Relaxed point defects in ZnPCs (P4/nmm)

Each is one defect in a periodic cell, named by the atoms that it adds and removes. Nearby atoms may have rearranged, and its site needn't be the most stable one. Unless it was free, the lattice is the bulk crystal's, which may come from another functional.

One Zn vacancy (Cs20P20Zn19), relaxed in r2SCAN:
59
Lattice="4.241 8.482 -8.9779 4.241 8.482 8.9779 8.482 -4.241 8.9779" pbc="T T T"
Cs 5.318 5.337 -3.056
Cs 5.31 9.559 -3.061
P 3.185 3.378 -1.324
P 7.416 7.427 -1.345
P 7.428 11.657 -1.345
Zn 5.208 3.086 0
Zn 7.363 5.279 0.004
Zn 11.572 5.292 0.026
Zn 3.172 5.392 -0.026
Zn 5.293 7.432 0.01
Zn 9.532 7.414 -0.01
Zn 7.422 9.542 0
Zn 9.55 11.652 0.01
Zn 7.481 13.806 0.004
P 0.863 1.065 1.324
P 5.498 1.056 1.324
P 5.282 5.313 1.35
P 9.457 5.304 1.342
P 5.307 9.548 1.345
P 9.537 9.536 1.345
P 9.562 13.772 1.35
Cs 3.183 -0.948 2.884
Cs 3.179 3.069 2.884
Cs 7.429 3.184 3.048
Cs 11.656 3.177 3.048
Cs 7.405 7.43 3.061
Cs 11.627 7.438 3.056
Cs 7.438 11.654 3.061
Cs 11.653 11.654 3.066
Cs 5.293 1.044 5.917
Cs 9.539 1.067 5.93
Cs 5.285 5.265 5.921
Cs 9.546 5.294 5.93
Cs 13.792 9.532 5.912
Cs 13.774 13.793 5.912
Cs 5.413 9.54 6.093
Cs 9.43 9.544 6.093
P 7.41 -1.08 7.628
P 7.419 3.096 7.635
P 11.665 3.266 7.635
P 11.674 7.441 7.628
P 11.668 11.668 7.623
P 15.898 11.658 7.623
P 7.417 7.225 7.654
Zn 9.637 -1.154 8.978
Zn 7.444 1.001 8.974
Zn 9.542 3.181 9.001
Zn 7.431 5.21 8.952
Zn 11.64 5.36 8.974
Zn 13.794 7.43 8.968
Zn 5.395 7.517 8.978
Zn 9.447 7.515 8.978
Zn 11.754 9.551 9.004
Zn 13.783 11.663 8.954
P 9.537 1.066 10.333
P 9.547 5.296 10.333
P 13.868 9.54 10.32
Cs 11.673 3.19 12.044
Cs 11.699 7.405 12.034
